Relaxed structures: R-3m Bi2Se3(0001) on R-3c Al2O3(0001)

4 cells of Bi2Se3(0001) on 3 of Al2O3(0001), with [11-20] along [10-10]; the film is strained by −0.8% and −0.8% in the plane and +1.0% along its normal. The learned potential PET-MAD placed the film on the substrate, for up to three pairs of terminations. DFT then relaxed up to 6 Å on each side of the interface, with the rest of the substrate held and the rest of the film rigid, and the same atoms of each slab alone.

The interface (48 Al, 24 Bi, 72 O and 36 Se atoms), relaxed in r2SCAN+rVV10:
180
Lattice="0 8.2256 0 -7.1236 -4.1128 0 0 0 60.48" pbc="T T F"
Al -2.374 -1.37 7.799
Al -4.748 2.742 7.799
Al 0.001 2.742 7.799
O -6.32 -2.845 7.992
O -4.053 -1.332 7.991
O -6.249 0.062 7.992
O -1.5 0.062 7.992
O -3.945 1.268 7.992
O -6.427 2.781 7.991
O -1.678 2.781 7.991
O -3.874 4.175 7.992
O -1.571 5.381 7.992
Al -2.374 1.37 8.875
Al -4.749 5.483 8.875
Al 0 5.483 8.875
Al -4.749 0 9.138
Al 0 0 9.138
Al -2.374 4.112 9.138
O -5.489 -1.463 10.138
O -3.112 0.089 10.139
O -5.646 1.371 10.14
O -0.896 1.371 10.14
O -3.115 2.649 10.138
O -5.486 4.202 10.139
O -0.737 4.202 10.139
O -3.271 5.484 10.14
O -0.74 6.762 10.138
Al -4.749 2.741 11.013
Al 0 2.741 11.013
Al -2.374 6.854 11.013
Al -4.749 -2.742 11.47
Al -2.375 1.371 11.47
Al 0 5.484 11.47
O -6.396 -2.631 12.316
O -3.829 -1.371 12.316
O -6.396 -0.111 12.316
O -1.647 -0.111 12.316
O -4.022 1.482 12.316
O -6.203 2.742 12.316
O -1.454 2.742 12.316
O -4.022 4.001 12.316
O -1.647 5.595 12.316
Al -4.749 0 13.154
Al 0 0 13.154
Al -2.374 4.113 13.154
Al -2.374 -1.371 13.637
Al -4.749 2.742 13.637
Al 0 2.742 13.637
O -5.476 -1.259 14.475
O -3.295 0 14.475
O -5.476 1.26 14.475
O -0.727 1.259 14.475
O -3.102 2.853 14.475
O -5.669 4.113 14.475
O -0.92 4.113 14.475
O -3.102 5.372 14.475
O -0.727 6.966 14.475
Al -4.749 -2.742 15.313
Al -2.374 1.371 15.313
Al 0 5.484 15.313
Al -4.749 0 15.795
Al 0 0 15.795
Al -2.374 4.113 15.795
O -6.203 -2.742 16.633
O -4.022 -1.482 16.633
O -6.396 0.111 16.633
O -1.647 0.111 16.633
O -3.829 1.371 16.633
O -6.396 2.63 16.633
O -1.647 2.631 16.633
O -4.022 4.224 16.633
O -1.454 5.484 16.633
Al -2.374 -1.371 17.471
Al -4.749 2.742 17.471
Al 0 2.742 17.471
Al -4.749 -2.742 17.954
Al -2.374 1.371 17.954
Al 0 5.484 17.954
O -5.669 -1.371 18.792
O -3.102 -0.111 18.792
O -5.476 1.482 18.792
O -0.727 1.482 18.792
O -3.295 2.742 18.792
O -5.476 4.001 18.792
O -0.727 4.001 18.792
O -3.102 5.595 18.792
O -0.92 6.855 18.792
Al -4.739 -0.003 19.644
Al -2.381 4.123 19.643
Al -0.004 8.219 19.634
Al -4.75 2.74 20.11
Al -0.004 2.744 20.062
Al -2.372 6.855 20.111
O -6.399 -2.802 20.98
O -4.017 -1.27 20.958
O -6.251 -0.022 21.011
O -1.477 0.008 20.959
O -4.012 1.265 20.975
O -6.399 2.836 20.951
O -1.606 2.826 21.014
O -3.836 4.113 20.953
O -1.635 5.383 20.962
Al -2.39 1.351 21.993
Al -4.734 5.487 21.955
Al -0.008 5.503 21.982
Al -2.393 4.119 22.246
Al -0.011 8.214 22.22
Al -4.727 0.007 22.256
Al -0.005 2.751 22.99
O -5.552 4.216 23.05
O -5.438 -1.413 23.101
O -5.61 1.326 23.125
O -0.877 1.301 23.104
O -3.1 2.701 23.127
O -0.82 4.233 23.13
O -3.257 5.428 23.11
O -0.699 6.824 23.117
O -3.165 0.071 23.159
Al -4.77 2.769 23.464
Al -2.361 6.825 23.478
Se -5.36 -0.429 26.024
Se -1.809 1.625 26.015
Se -5.303 3.583 26.019
Se -1.842 5.821 25.98
Bi -4.158 5.769 27.54
Bi -0.648 7.802 27.55
Bi -4.16 1.608 27.644
Bi -0.577 3.618 27.609
Se -6.572 -2.437 29.506
Se -2.95 -0.483 29.52
Se -6.549 1.635 29.563
Se -2.987 3.689 29.562
Bi -5.358 -0.417 31.486
Bi -1.796 1.64 31.486
Bi -5.358 3.696 31.486
Bi -1.796 5.752 31.486
Se -4.17 1.637 33.064
Se -0.609 3.693 33.064
Se -4.17 5.749 33.064
Se -0.609 7.806 33.064
Se -6.541 -2.468 35.834
Se -2.979 -0.412 35.834
Se -6.541 1.645 35.834
Se -2.979 3.701 35.834
Bi -5.353 -0.411 37.411
Bi -1.791 1.645 37.411
Bi -5.353 3.702 37.411
Bi -1.791 5.758 37.411
Se -4.167 1.641 39.362
Se -0.605 3.697 39.362
Se -4.167 5.753 39.362
Se -0.605 7.81 39.362
Bi -6.545 -2.473 41.317
Bi -2.983 -0.417 41.317
Bi -6.545 1.64 41.317
Bi -2.983 3.696 41.317
Se -5.358 -0.42 42.895
Se -1.796 1.637 42.895
Se -5.358 3.693 42.895
Se -1.796 5.749 42.895
Se -4.167 1.645 45.665
Se -0.605 3.701 45.665
Se -4.167 5.758 45.665
Se -0.605 7.814 45.665
Bi -6.541 -2.467 47.242
Bi -2.979 -0.411 47.242
Bi -6.541 1.645 47.242
Bi -2.979 3.702 47.242
Se -5.35 -0.414 49.174
Se -1.788 1.643 49.174
Se -5.35 3.699 49.174
Se -1.788 5.755 49.174
Bi -4.166 1.643 51.124
Bi -0.604 3.699 51.124
Bi -4.166 5.756 51.124
Bi -0.604 7.812 51.124
Se -6.538 -2.472 52.682
Se -2.977 -0.415 52.682
Se -6.538 1.641 52.682
Se -2.977 3.697 52.682

The strained slab of R-3m Bi2Se3(0001) alone (24 Bi and 36 Se atoms), relaxed in r2SCAN+rVV10:
60
Lattice="0 8.2256 0 -7.1236 -4.1128 0 0 0 40.32" pbc="T T F"
Se -5.393 -0.41 6.842
Se -1.832 1.647 6.842
Se -5.393 3.703 6.842
Se -1.832 5.76 6.842
Bi -4.207 1.646 8.399
Bi -0.646 3.703 8.399
Bi -4.207 5.759 8.399
Bi -0.646 7.816 8.399
Se -6.581 -2.471 10.348
Se -3.019 -0.414 10.348
Se -6.581 1.642 10.348
Se -3.019 3.699 10.348
Bi -5.396 -0.415 12.282
Bi -1.834 1.642 12.282
Bi -5.396 3.698 12.282
Bi -1.834 5.754 12.282
Se -4.209 1.639 13.86
Se -0.647 3.695 13.86
Se -4.209 5.752 13.86
Se -0.647 7.808 13.86
Se -6.58 -2.466 16.63
Se -3.018 -0.41 16.63
Se -6.58 1.647 16.63
Se -3.018 3.703 16.63
Bi -5.391 -0.409 18.207
Bi -1.83 1.647 18.207
Bi -5.391 3.704 18.207
Bi -1.83 5.76 18.207
Se -4.205 1.643 20.158
Se -0.644 3.699 20.158
Se -4.205 5.756 20.158
Se -0.644 7.812 20.158
Bi -6.583 -2.471 22.113
Bi -3.021 -0.415 22.113
Bi -6.583 1.642 22.113
Bi -3.021 3.698 22.113
Se -5.396 -0.418 23.69
Se -1.834 1.639 23.69
Se -5.396 3.695 23.69
Se -1.834 5.752 23.69
Se -4.205 1.647 26.461
Se -0.643 3.703 26.461
Se -4.205 5.76 26.461
Se -0.643 7.816 26.461
Bi -6.579 -2.465 28.038
Bi -3.017 -0.409 28.038
Bi -6.579 1.648 28.038
Bi -3.017 3.704 28.038
Se -5.388 -0.412 29.97
Se -1.827 1.645 29.97
Se -5.388 3.701 29.97
Se -1.827 5.758 29.97
Bi -4.204 1.645 31.92
Bi -0.642 3.701 31.92
Bi -4.204 5.758 31.92
Bi -0.642 7.814 31.92
Se -6.577 -2.47 33.478
Se -3.015 -0.413 33.478
Se -6.577 1.643 33.478
Se -3.015 3.699 33.478
